Relaxed structures from a DFT study of these cases:
- a single Ir adatom on TiN(111), with a full layer of F in the places of the next N
- a 2-atom Ir cluster on TiN(111), with a full layer of F in the places of the next N
- a 3-atom Ir cluster on TiN(111), with a full layer of F in the places of the next N

They can include metastable forms and reference structures, such as a clean host or a free molecule. Learned potentials proposed many of the starting structures, and made any amorphous part.

A slab (F12Ir3N36O12Ti48, net moment 0.8 μB), relaxed in r2SCAN+rVV10 with the first 48 atoms held:
111
Lattice="10.3475 0 0 -5.1737 8.9612 0 0 0 27.9" pbc="T T F"
O 1.725 0 2
O 6.898 0 2
O -0.862 1.494 2
O 4.311 1.494 2
O 1.725 2.987 2
O 6.898 2.987 2
O -0.862 4.481 2
O 4.311 4.481 2
O -3.449 5.974 2
O 1.725 5.974 2
O -0.862 7.468 2
O 4.311 7.468 2
Ti 3.449 0 2.95
Ti 8.623 0 2.95
Ti 0.862 1.494 2.95
Ti 6.036 1.494 2.95
Ti -1.725 2.987 2.95
Ti 3.449 2.987 2.95
Ti 0.862 4.481 2.95
Ti 6.036 4.481 2.95
Ti -1.725 5.974 2.95
Ti 3.449 5.974 2.95
Ti -4.312 7.468 2.95
Ti 0.862 7.468 2.95
N 0 0 4.17
N 5.174 0 4.17
N 2.587 1.494 4.17
N 7.761 1.494 4.17
N 0 2.987 4.17
N 5.174 2.987 4.17
N -2.587 4.481 4.17
N 2.587 4.481 4.17
N 0 5.974 4.17
N 5.174 5.974 4.17
N -2.587 7.468 4.17
N 2.587 7.468 4.17
Ti 1.725 0 5.389
Ti 6.898 0 5.389
Ti -0.862 1.494 5.389
Ti 4.311 1.494 5.389
Ti 1.725 2.987 5.389
Ti 6.898 2.987 5.389
Ti -0.862 4.481 5.389
Ti 4.311 4.481 5.389
Ti -3.449 5.974 5.389
Ti 1.725 5.974 5.389
Ti -0.862 7.468 5.389
Ti 4.311 7.468 5.389
N 3.45 0.008 6.615
N 0.865 1.501 6.619
N 6.036 1.493 6.61
N 3.452 3 6.622
N 8.616 2.99 6.615
N 0.861 4.48 6.62
N 6.024 4.485 6.622
N -1.733 5.976 6.619
N 3.456 5.963 6.63
N -4.31 7.469 6.621
N 0.869 7.456 6.617
N 3.456 8.95 6.617
Ti 7.763 1.474 7.841
Ti 0.015 8.95 7.841
Ti 0.018 0.002 7.859
Ti 2.598 1.515 7.86
Ti -0.018 3.002 7.86
Ti 5.185 2.967 7.853
Ti 2.555 4.477 7.873
Ti 7.736 4.482 7.859
Ti -0.01 5.96 7.859
Ti 5.193 6 7.873
Ti 2.599 7.447 7.864
Ti -2.592 7.49 7.86
N 9.484 1.491 9.035
N -0.859 7.468 9.035
N 6.876 0.038 9.061
N 4.318 1.503 9.062
N 1.716 3.01 9.102
N 6.887 2.986 9.062
N -0.811 4.476 9.099
N 4.312 4.48 9.095
N 1.717 5.952 9.108
N 6.883 5.993 9.103
N 4.335 7.463 9.109
N -3.471 8.914 9.1
Ti 3.458 0.011 10.119
Ti 8.597 0.004 10.12
Ti 0.869 1.485 10.116
Ti 8.609 2.984 10.118
Ti -1.72 5.964 10.115
Ti 0.872 7.491 10.12
Ti 5.991 1.571 10.237
Ti 3.479 3.005 10.276
Ti 6.006 4.463 10.276
Ti 3.472 5.933 10.281
Ti 0.964 4.474 10.392
Ti 5.991 7.378 10.392
F 10.245 0.154 11.322
F 7.812 1.482 11.334
F -0.107 2.824 11.323
F -0.082 6.137 11.322
F -2.391 7.478 11.323
F -0.015 8.911 11.334
F 2.503 1.341 11.373
F -2.412 4.477 11.372
F 2.511 7.599 11.372
Ir 5.08 3.149 12.22
Ir 2.898 4.429 12.174
Ir 5.065 5.68 12.174
F 0.983 4.466 12.623
F 5.988 7.359 12.621
F 5.921 1.701 13.148

A slab (F12Ir3N36O12Ti48), relaxed in RPBE with the first 48 atoms held:
111
Lattice="10.3475 0 0 -5.1737 8.9612 0 0 0 27.9" pbc="T T F"
O 1.725 0 2
O 6.898 0 2
O -0.862 1.494 2
O 4.311 1.494 2
O 1.725 2.987 2
O 6.898 2.987 2
O -0.862 4.481 2
O 4.311 4.481 2
O -3.449 5.974 2
O 1.725 5.974 2
O -0.862 7.468 2
O 4.311 7.468 2
Ti 3.449 0 2.95
Ti 8.623 0 2.95
Ti 0.862 1.494 2.95
Ti 6.036 1.494 2.95
Ti -1.725 2.987 2.95
Ti 3.449 2.987 2.95
Ti 0.862 4.481 2.95
Ti 6.036 4.481 2.95
Ti -1.725 5.974 2.95
Ti 3.449 5.974 2.95
Ti -4.312 7.468 2.95
Ti 0.862 7.468 2.95
N 0 0 4.17
N 5.174 0 4.17
N 2.587 1.494 4.17
N 7.761 1.494 4.17
N 0 2.987 4.17
N 5.174 2.987 4.17
N -2.587 4.481 4.17
N 2.587 4.481 4.17
N 0 5.974 4.17
N 5.174 5.974 4.17
N -2.587 7.468 4.17
N 2.587 7.468 4.17
Ti 1.725 0 5.389
Ti 6.898 0 5.389
Ti -0.862 1.494 5.389
Ti 4.311 1.494 5.389
Ti 1.725 2.987 5.389
Ti 6.898 2.987 5.389
Ti -0.862 4.481 5.389
Ti 4.311 4.481 5.389
Ti -3.449 5.974 5.389
Ti 1.725 5.974 5.389
Ti -0.862 7.468 5.389
Ti 4.311 7.468 5.389
N 8.625 0.009 6.653
N 0.864 1.491 6.658
N 6.042 1.5 6.653
N -1.72 2.996 6.659
N 3.441 2.989 6.653
N 0.852 4.481 6.659
N 6.033 4.481 6.658
N -1.719 5.966 6.659
N 3.441 5.972 6.653
N -4.305 7.462 6.653
N 0.864 7.47 6.658
N -1.722 8.953 6.653
Ti 5.183 0.019 7.909
Ti 2.598 1.476 7.909
Ti 7.775 1.518 7.923
Ti 0.009 2.971 7.916
Ti 5.153 2.986 7.909
Ti 2.559 4.481 7.923
Ti 7.742 4.481 7.916
Ti 0.009 5.99 7.916
Ti 5.153 5.976 7.909
Ti -2.573 7.444 7.923
Ti 2.598 7.485 7.909
Ti 5.183 8.943 7.909
N 4.312 1.494 9.121
N 4.311 7.468 9.121
N 1.706 0.033 9.168
N -0.864 1.5 9.161
N 1.72 2.992 9.161
N 6.905 2.989 9.161
N -0.862 4.481 9.18
N 4.349 4.481 9.168
N -3.443 5.972 9.161
N 1.719 5.97 9.161
N -0.864 7.461 9.161
N 1.706 8.929 9.168
Ti 3.448 0.013 10.236
Ti 6.026 1.486 10.236
Ti 3.461 2.982 10.236
Ti 3.461 5.979 10.236
Ti 6.026 7.476 10.236
Ti 3.448 8.949 10.236
Ti 0.804 1.595 10.344
Ti 6.153 4.481 10.344
Ti 0.804 7.367 10.344
Ti -1.701 3.029 10.394
Ti 0.814 4.481 10.395
Ti -1.701 5.933 10.395
F 5.15 0.051 11.504
F 7.676 1.346 11.513
F 2.643 1.489 11.504
F 5.141 2.941 11.504
F 2.757 4.481 11.513
F 5.141 6.021 11.504
F 2.643 7.473 11.504
F -2.672 7.615 11.513
F 5.15 8.91 11.504
Ir -0.134 3.219 12.405
Ir -2.319 4.481 12.405
Ir -0.134 5.742 12.405
F 0.678 1.815 13.443
F 6.405 4.483 13.442
F 0.678 7.147 13.44

A slab (F12Ir3N36O12Ti48), relaxed in PBEsol with the first 48 atoms held:
111
Lattice="10.3475 0 0 -5.1737 8.9612 0 0 0 27.9" pbc="T T F"
O 1.725 0 2
O 6.898 0 2
O -0.862 1.494 2
O 4.311 1.494 2
O 1.725 2.987 2
O 6.898 2.987 2
O -0.862 4.481 2
O 4.311 4.481 2
O -3.449 5.974 2
O 1.725 5.974 2
O -0.862 7.468 2
O 4.311 7.468 2
Ti 3.449 0 2.95
Ti 8.623 0 2.95
Ti 0.862 1.494 2.95
Ti 6.036 1.494 2.95
Ti -1.725 2.987 2.95
Ti 3.449 2.987 2.95
Ti 0.862 4.481 2.95
Ti 6.036 4.481 2.95
Ti -1.725 5.974 2.95
Ti 3.449 5.974 2.95
Ti -4.312 7.468 2.95
Ti 0.862 7.468 2.95
N 0 0 4.17
N 5.174 0 4.17
N 2.587 1.494 4.17
N 7.761 1.494 4.17
N 0 2.987 4.17
N 5.174 2.987 4.17
N -2.587 4.481 4.17
N 2.587 4.481 4.17
N 0 5.974 4.17
N 5.174 5.974 4.17
N -2.587 7.468 4.17
N 2.587 7.468 4.17
Ti 1.725 0 5.389
Ti 6.898 0 5.389
Ti -0.862 1.494 5.389
Ti 4.311 1.494 5.389
Ti 1.725 2.987 5.389
Ti 6.898 2.987 5.389
Ti -0.862 4.481 5.389
Ti 4.311 4.481 5.389
Ti -3.449 5.974 5.389
Ti 1.725 5.974 5.389
Ti -0.862 7.468 5.389
Ti 4.311 7.468 5.389
N 8.625 0.008 6.606
N 0.865 1.49 6.61
N 6.041 1.5 6.606
N -1.72 2.995 6.612
N 3.441 2.989 6.606
N 0.854 4.481 6.612
N 6.031 4.481 6.61
N -1.72 5.967 6.612
N 3.441 5.973 6.606
N -4.306 7.462 6.606
N 0.865 7.472 6.61
N -1.722 8.954 6.606
Ti 5.182 0.013 7.836
Ti 2.594 1.481 7.836
Ti 7.772 1.513 7.846
Ti 0.011 2.967 7.834
Ti 5.159 2.988 7.836
Ti 2.565 4.481 7.846
Ti 7.738 4.481 7.834
Ti 0.011 5.994 7.834
Ti 5.159 5.974 7.836
Ti -2.576 7.449 7.846
Ti 2.594 7.481 7.836
Ti -5.166 8.949 7.836
N 4.312 1.494 9.014
N 4.311 7.468 9.014
N 1.708 0.029 9.059
N -0.86 1.5 9.052
N 1.718 2.989 9.052
N 6.903 2.992 9.052
N -0.862 4.481 9.059
N 4.345 4.481 9.059
N -3.445 5.969 9.052
N 1.718 5.973 9.051
N -0.86 7.461 9.052
N 1.708 8.932 9.059
Ti 3.45 0.011 10.1
Ti 6.027 1.489 10.1
Ti 3.458 2.981 10.1
Ti 3.458 5.98 10.1
Ti 6.027 7.472 10.1
Ti 3.45 8.951 10.1
Ti 0.817 1.573 10.203
Ti -1.705 3.021 10.232
Ti 0.824 4.481 10.232
Ti 6.128 4.481 10.204
Ti -1.705 5.941 10.232
Ti 0.816 7.388 10.204
F 5.148 0.061 11.32
F 7.683 1.36 11.327
F 2.652 1.486 11.32
F 5.134 2.934 11.321
F 2.742 4.481 11.327
F 5.134 6.027 11.32
F 2.652 7.476 11.321
F -2.664 7.602 11.327
F 5.148 8.901 11.321
Ir -0.139 3.229 12.174
Ir -2.308 4.481 12.173
Ir -0.139 5.733 12.173
F 0.695 1.782 13.089
F 6.369 4.481 13.087
F 0.695 7.18 13.087
